Relaxed structures from a DFT study of a vacancy of W in free-standing monolayer WS2 (2H) under 4% biaxial tension

They can include metastable forms and reference structures, such as a clean host or a free molecule. Learned potentials proposed many of the starting structures, and made any amorphous part.

A slab (S72W35, charge -1, net moment 1 μB), relaxed in rev-vdW-DF2:
107
Lattice="19.801 0 0 -9.9005 17.1482 0 0 0 19" pbc="T T F"
S 8.03 16.069 7.938
S 3.277 1.89 7.989
S 6.603 1.908 7.968
S 9.903 1.909 7.968
S 13.21 1.907 7.97
S 16.552 1.863 8
S -0.002 2.097 7.956
S 1.666 4.84 7.968
S 4.954 4.764 7.968
S 8.254 4.766 7.968
S 11.554 4.764 7.969
S 14.857 4.757 7.968
S -1.659 4.853 7.963
S -3.302 7.645 7.963
S 3.303 7.643 7.961
S 6.605 7.622 7.968
S 9.903 7.625 7.969
S 13.2 7.622 7.969
S 0.001 7.66 7.957
S -4.931 10.467 7.964
S -1.644 10.483 7.962
S 1.64 10.481 7.961
S 4.927 10.46 7.963
S 8.258 10.487 7.971
S 11.548 10.49 7.97
S -6.527 13.285 7.967
S -3.267 13.319 7.959
S -0.004 13.329 7.962
S 3.257 13.313 7.958
S 6.518 13.272 7.967
S 9.891 13.405 8.006
S -8.086 16.096 7.961
S -4.877 16.17 7.971
S -1.631 16.187 7.962
S 1.622 16.185 7.962
S 4.851 16.156 7.966
W 14.875 2.847 9.5
W 1.629 2.938 9.499
W 4.944 2.854 9.5
W 8.253 2.86 9.5
W 11.555 2.858 9.5
W -1.576 2.958 9.499
W 6.603 5.717 9.5
W 9.904 5.718 9.5
W 13.207 5.714 9.5
W -3.316 5.755 9.5
W 0.002 5.782 9.499
W 3.32 5.756 9.5
W -4.946 8.576 9.501
W -1.648 8.593 9.5
W 1.649 8.59 9.5
W 4.946 8.573 9.501
W 8.252 8.579 9.501
W 11.552 8.581 9.501
W -6.574 11.399 9.502
W -3.283 11.425 9.502
W -0.002 11.431 9.501
W 3.279 11.42 9.501
W 6.57 11.39 9.501
W 9.903 11.459 9.502
W 4.88 14.249 9.501
W -8.125 14.305 9.503
W -4.891 14.258 9.503
W -1.636 14.281 9.501
W 1.629 14.278 9.501
W 8.12 14.274 9.504
W 6.521 17.045 9.498
W -6.54 17.091 9.504
W -3.255 17.145 9.501
W -0.003 17.146 9.5
W 3.249 17.143 9.501
S 3.277 1.893 11.013
S 6.603 1.908 11.032
S 9.903 1.91 11.033
S 13.21 1.908 11.03
S 16.554 1.863 10.997
S -0.003 2.097 11.042
S 1.665 4.84 11.031
S 4.953 4.764 11.032
S 8.254 4.766 11.032
S 11.554 4.764 11.032
S 14.857 4.756 11.032
S -1.659 4.852 11.035
S -3.302 7.644 11.038
S 3.302 7.642 11.039
S 6.605 7.621 11.033
S 9.903 7.624 11.032
S 13.2 7.621 11.033
S 0.001 7.658 11.043
S -4.931 10.465 11.039
S -1.643 10.482 11.041
S 1.64 10.48 11.04
S 4.927 10.459 11.04
S 8.257 10.486 11.032
S 11.548 10.489 11.034
S -6.526 13.285 11.039
S -3.266 13.319 11.045
S -0.004 13.328 11.04
S 3.257 13.313 11.044
S 6.516 13.271 11.037
S 9.891 13.404 11.001
S -8.082 16.097 11.048
S -4.874 16.171 11.033
S -1.63 16.187 11.04
S 1.622 16.186 11.039
S 4.854 16.157 11.035
S 8.034 16.068 11.062

A slab (S72W35, charge -2, net moment 2 μB), relaxed in rev-vdW-DF2:
107
Lattice="19.801 0 0 -9.9005 17.1482 0 0 0 19" pbc="T T F"
S 3.249 1.876 8.002
S 6.592 1.904 7.971
S 9.9 1.906 7.968
S 13.207 1.904 7.969
S 16.551 1.877 7.999
S -0.001 2.115 7.962
S 4.945 4.757 7.971
S 8.248 4.762 7.97
S 11.552 4.763 7.969
S 14.855 4.758 7.969
S -1.662 4.858 7.964
S 1.661 4.856 7.966
S -3.302 7.648 7.961
S 3.302 7.647 7.961
S 6.601 7.621 7.969
S 9.9 7.623 7.969
S 13.2 7.621 7.968
S 0 7.666 7.957
S -4.928 10.465 7.961
S -1.642 10.484 7.959
S 1.641 10.484 7.959
S 4.928 10.464 7.961
S 8.253 10.486 7.97
S 11.548 10.486 7.97
S -6.525 13.28 7.966
S -3.261 13.315 7.957
S 0 13.328 7.959
S 3.261 13.315 7.956
S 6.524 13.28 7.964
S 9.9 13.395 7.999
S -8.066 16.088 7.96
S 8.065 16.088 7.957
S -4.863 16.159 7.966
S -1.627 16.184 7.961
S 1.626 16.184 7.96
S 4.862 16.158 7.963
W 4.931 2.847 9.501
W 14.869 2.847 9.499
W 8.247 2.855 9.5
W 11.554 2.855 9.499
W -1.603 2.965 9.5
W 1.603 2.964 9.503
W 6.596 5.714 9.5
W 9.9 5.716 9.499
W 13.204 5.714 9.499
W -3.316 5.762 9.499
W -0.001 5.792 9.5
W 3.315 5.762 9.5
W -4.945 8.577 9.499
W -1.648 8.597 9.499
W 1.648 8.597 9.499
W 4.944 8.577 9.5
W 8.25 8.578 9.5
W 11.551 8.578 9.5
W -6.568 11.396 9.5
W -3.28 11.422 9.5
W 0 11.432 9.499
W 3.279 11.422 9.499
W 6.568 11.396 9.499
W 9.9 11.454 9.5
W -8.135 14.278 9.5
W -4.884 14.252 9.501
W -1.631 14.277 9.5
W 1.631 14.277 9.499
W 4.884 14.252 9.499
W 8.134 14.277 9.499
W -6.532 17.053 9.503
W -3.253 17.139 9.501
W 0 17.142 9.499
W 3.253 17.139 9.499
W 6.532 17.054 9.498
S 3.251 1.877 11.003
S 6.593 1.904 11.031
S 9.901 1.906 11.031
S 13.208 1.904 11.029
S 16.55 1.876 10.999
S -0.001 2.12 11.044
S 4.945 4.758 11.031
S 8.249 4.762 11.03
S 11.552 4.763 11.029
S 14.855 4.758 11.029
S -1.663 4.858 11.035
S 1.661 4.858 11.036
S -3.302 7.648 11.038
S 3.301 7.648 11.038
S 6.601 7.621 11.031
S 9.9 7.623 11.03
S 13.2 7.621 11.03
S 0 7.667 11.042
S -4.928 10.464 11.038
S -1.642 10.484 11.039
S 1.641 10.484 11.039
S 4.928 10.465 11.038
S 8.253 10.486 11.03
S 11.548 10.486 11.03
S -6.525 13.28 11.036
S -3.26 13.314 11.043
S 0 13.327 11.039
S 3.261 13.315 11.042
S 6.524 13.28 11.034
S 9.9 13.395 11
S -8.066 16.089 11.043
S 8.067 16.09 11.039
S -4.862 16.158 11.037
S -1.626 16.184 11.038
S 1.626 16.183 11.037
S 4.863 16.159 11.034
